Relaxed structures: Fm-3m Au(110) on P4mm PbTiO3(100)

4 cells of Au(110) on 3 of PbTiO3(100), with [001] along [001]; the film is strained by +0.5% and +0.5% in the plane and −0.6% along its normal. The learned potential PET-MAD placed the film on the substrate, for up to three pairs of terminations. DFT then relaxed up to 6 Å on each side of the interface, with the rest of the substrate held and the rest of the film rigid, and the same atoms of each slab alone.

The strained slab of Fm-3m Au(110) alone (Au32), relaxed in r2SCAN+rVV10:
32
Lattice="0 4.1329 0 -11.686 0 0 0 0 23.04" pbc="T T F"
Au -9.234 2 6.558
Au -6.313 2 6.558
Au -3.39 2 6.561
Au -0.473 1.999 6.558
Au -10.696 4.065 7.794
Au -7.775 4.065 7.795
Au -4.854 4.066 7.794
Au -1.932 4.066 7.801
Au -9.236 1.995 9.379
Au -6.314 1.998 9.379
Au -3.393 2 9.383
Au -0.469 1.995 9.38
Au -10.695 4.061 10.774
Au -7.774 4.064 10.774
Au -4.854 4.063 10.773
Au -1.93 4.064 10.774
Au -9.236 1.996 12.26
Au -6.314 1.996 12.26
Au -3.393 1.996 12.26
Au -0.471 1.996 12.26
Au -10.694 4.06 13.66
Au -7.772 4.06 13.66
Au -4.851 4.06 13.66
Au -1.929 4.06 13.66
Au -9.234 1.991 15.243
Au -6.312 1.991 15.243
Au -3.391 1.991 15.243
Au -0.469 1.991 15.243
Au -10.693 4.057 16.482
Au -7.772 4.057 16.482
Au -4.85 4.057 16.482
Au -1.929 4.057 16.482

The interface (Au32O45Pb15Ti15), relaxed in r2SCAN+rVV10:
107
Lattice="0 4.1329 0 -11.686 0 0 0 0 43.2" pbc="T T F"
O -9.741 2.581 6.722
O -5.845 2.581 6.722
O -1.95 2.581 6.722
Pb -11.676 3.959 6.733
Pb -7.781 3.959 6.733
Pb -3.886 3.959 6.733
O -9.745 0.439 8.582
O -5.849 0.439 8.582
O -1.954 0.439 8.582
Ti -9.734 2.214 8.569
Ti -5.839 2.214 8.569
Ti -1.944 2.214 8.569
O -7.793 2.579 8.601
O -3.898 2.579 8.601
O -0.002 2.579 8.601
O -9.742 2.558 10.574
O -5.847 2.558 10.574
O -1.951 2.558 10.574
Pb -11.678 4.118 10.597
Pb -7.783 4.118 10.597
Pb -3.887 4.118 10.597
O -9.738 0.443 12.508
O -5.843 0.443 12.508
O -1.948 0.443 12.508
Ti -9.738 2.231 12.508
Ti -5.843 2.231 12.508
Ti -1.948 2.231 12.508
O -7.791 2.542 12.508
O -3.895 2.542 12.508
O 0 2.542 12.508
Pb -7.791 0.016 14.455
Pb -3.895 0.016 14.455
Pb 0 0.016 14.455
O -9.738 2.542 14.455
O -5.843 2.542 14.455
O -1.948 2.542 14.455
O -9.738 0.443 16.403
O -5.843 0.443 16.403
O -1.948 0.443 16.403
Ti -9.738 2.231 16.403
Ti -5.843 2.231 16.403
Ti -1.948 2.231 16.403
O -7.791 2.542 16.403
O -3.895 2.542 16.403
O 0 2.542 16.403
Pb -7.791 0.016 18.351
Pb -3.895 0.016 18.351
Pb 0 0.016 18.351
O -9.738 2.542 18.351
O -5.843 2.542 18.351
O -1.948 2.542 18.351
O -9.746 0.449 20.288
O -5.835 0.449 20.288
O -1.947 0.449 20.291
Ti -9.738 2.22 20.277
Ti -5.843 2.22 20.278
Ti -1.948 2.222 20.268
O -7.79 2.527 20.313
O -3.89 2.54 20.282
O -0.005 2.541 20.281
O -9.804 2.509 22.25
O -1.946 2.52 22.246
Pb -3.895 0.042 22.322
Pb -0.002 0.042 22.318
O -5.777 2.509 22.25
Pb -7.791 0.047 22.371
O -9.73 0.423 24.128
O -5.85 0.422 24.13
O -1.947 0.446 24.09
Ti -9.732 2.186 24.097
Ti -5.85 2.186 24.098
Ti -1.947 2.197 24.09
O -7.791 2.444 24.082
O -3.879 2.511 24.259
O -0.015 2.512 24.261
Au -3.439 3.317 26.455
Au -0.433 3.316 26.454
Au -9.215 3.386 26.566
Au -6.34 3.386 26.568
Au -1.935 1.223 27.685
Au -10.693 1.284 27.795
Au -7.778 1.335 27.845
Au -4.863 1.285 27.798
Au -3.378 3.345 29.253
Au -0.489 3.345 29.252
Au -9.25 3.369 29.358
Au -6.304 3.37 29.36
Au -10.733 1.286 30.716
Au -7.777 1.286 30.733
Au -4.819 1.286 30.717
Au -1.933 1.282 30.684
Au -9.236 3.338 32.179
Au -6.314 3.338 32.179
Au -3.393 3.338 32.179
Au -0.471 3.338 32.179
Au -10.694 1.269 33.578
Au -7.773 1.269 33.578
Au -4.851 1.269 33.578
Au -1.93 1.269 33.578
Au -9.234 3.333 35.162
Au -6.313 3.333 35.162
Au -3.391 3.333 35.162
Au -0.47 3.333 35.162
Au -10.694 1.266 36.401
Au -7.772 1.266 36.401
Au -4.851 1.266 36.401
Au -1.929 1.266 36.401
